Relaxed structures: P-4m2 AlGaAs2(100) [zincblende (110)] on F-43m BeTe(110)

1 cell of AlGaAs2(100) on 1 of BeTe(110), with [010] along [1-10]; the film is strained by −0.1% and −0.5% in the plane and +0.3% along its normal. The learned potential PET-MAD placed the film on the substrate, for up to three pairs of terminations. DFT then relaxed up to 6 Å on each side of the interface, with the rest of the substrate held and the rest of the film rigid, and the same atoms of each slab alone.

The interface (6 Al, 12 As, 10 Be, 6 Ga and 10 Te atoms), relaxed in r2SCAN+rVV10:
44
Lattice="3.9915 0 0 0 5.6448 0 0 0 56" pbc="T T F"
Te 0.005 1.301 6.84
Be 2.001 2.413 7.481
Be 0.002 0.013 8.922
Te 1.998 4.237 9.004
Te 0.002 1.399 10.969
Be 1.998 2.812 10.995
Be 0 0 12.965
Te 1.996 4.234 12.965
Te 0 1.411 14.961
Be 1.996 2.822 14.961
Be 0 0 16.957
Te 1.996 4.234 16.957
Te 0 1.411 18.952
Be 1.996 2.822 18.952
Be 3.99 0.004 20.941
Te 1.995 4.24 20.931
Te 3.989 1.409 22.938
Be 1.993 2.816 22.902
Te 1.989 4.267 24.86
Be 3.985 0.045 24.988
As 3.984 1.279 26.836
Al 1.99 2.663 26.98
As 1.99 4.136 28.913
Ga 3.986 5.559 28.874
As 3.983 1.32 30.888
Al 1.988 2.727 30.902
As 1.99 4.13 32.896
Ga 3.985 5.556 32.895
As 3.987 1.328 34.9
Al 1.99 2.733 34.9
As 1.99 4.13 36.904
Ga 3.985 5.556 36.904
As 3.987 1.328 38.908
Al 1.99 2.733 38.908
As 1.99 4.13 40.912
Ga 3.985 5.556 40.912
As 3.987 1.328 42.916
Al 1.99 2.733 42.917
As 1.995 4.105 44.943
Ga 3.99 5.537 44.896
As 3.991 1.335 46.896
Al 1.996 2.745 47.022
Ga 3.986 5.137 48.459
As 1.992 3.972 49.16

The strained slab of P-4m2 AlGaAs2(100) [zincblende (110)] alone (6 Al, 12 As and 6 Ga atoms), relaxed in r2SCAN+rVV10:
24
Lattice="3.9915 0 0 0 5.6448 0 0 0 35.84" pbc="T T F"
As 3.984 1.131 6.653
Al 1.988 2.313 7.324
Ga 3.985 5.574 8.812
As 1.99 4.144 8.904
As 3.986 1.296 10.882
Al 1.99 2.722 10.918
As 1.99 4.13 12.91
Ga 3.985 5.556 12.909
As 3.987 1.328 14.914
Al 1.99 2.733 14.914
As 1.99 4.13 16.918
Ga 3.985 5.556 16.918
As 3.987 1.328 18.922
Al 1.99 2.733 18.922
As 1.99 4.13 20.926
Ga 3.985 5.556 20.926
As 3.987 1.328 22.93
Al 1.99 2.733 22.931
Ga 3.99 5.537 24.91
As 1.995 4.105 24.957
As 3.991 1.335 26.91
Al 1.996 2.745 27.036
Ga 3.986 5.137 28.473
As 1.992 3.972 29.174

The interface (6 Al, 12 As, 10 Be, 6 Ga and 10 Te atoms), relaxed in r2SCAN+rVV10:
44
Lattice="3.9915 0 0 0 5.6448 0 0 0 56" pbc="T T F"
Te 0.005 1.301 6.839
Be 2.001 2.413 7.48
Be 0.002 0.013 8.92
Te 1.998 4.237 9.003
Te 0.002 1.399 10.967
Be 1.998 2.812 10.994
Be 0 0 12.964
Te 1.996 4.234 12.964
Te 0 1.411 14.96
Be 1.996 2.822 14.96
Be 0 0 16.955
Te 1.996 4.234 16.955
Te 0 1.411 18.951
Be 1.996 2.822 18.951
Be 0.001 0.003 20.945
Te 1.997 4.238 20.934
Te 0 1.411 22.94
Be 1.996 2.816 22.912
Te 1.997 4.258 24.878
Be 0.001 0.035 24.976
As 0.002 1.254 26.841
Ga 1.998 2.641 27.006
As 1.999 4.129 28.932
Al 0.003 5.544 28.883
As 0.003 1.293 30.905
Ga 1.999 2.711 30.926
As 2 4.13 32.918
Al 0.003 5.536 32.918
As 0.003 1.288 34.922
Ga 1.997 2.714 34.922
As 2 4.13 36.926
Al 0.003 5.536 36.926
As 0.003 1.288 38.93
Ga 1.997 2.714 38.93
As 2 4.13 40.934
Al 0.003 5.536 40.935
As 0.003 1.288 42.939
Ga 1.997 2.714 42.938
Al 0.003 5.521 44.929
As 1.999 4.103 44.958
As 0.008 1.299 46.932
Ga 2.004 2.728 47.029
Al 3.99 5.117 48.519
As 1.996 3.936 49.183

The strained slab of P-4m2 AlGaAs2(100) [zincblende (110)] alone (6 Al, 12 As and 6 Ga atoms), relaxed in r2SCAN+rVV10:
24
Lattice="3.9915 0 0 0 5.6448 0 0 0 35.84" pbc="T T F"
As 0.005 1.139 6.661
Ga 2 2.307 7.362
Al 0.005 5.561 8.803
As 2.001 4.144 8.923
As 0.006 1.279 10.877
Ga 2.002 2.705 10.926
As 2.002 4.136 12.905
Al 0.005 5.541 12.905
As 0.005 1.293 14.909
Ga 1.999 2.719 14.909
As 2.002 4.136 16.913
Al 0.005 5.541 16.913
As 0.005 1.293 18.918
Ga 1.999 2.719 18.917
As 2.002 4.136 20.921
Al 0.005 5.541 20.922
As 0.005 1.293 22.926
Ga 1.999 2.719 22.925
As 2.001 4.108 24.945
Al 0.005 5.526 24.916
As 0.01 1.304 26.919
Ga 2.006 2.733 27.016
Al 0.001 5.122 28.506
As 1.998 3.941 29.17
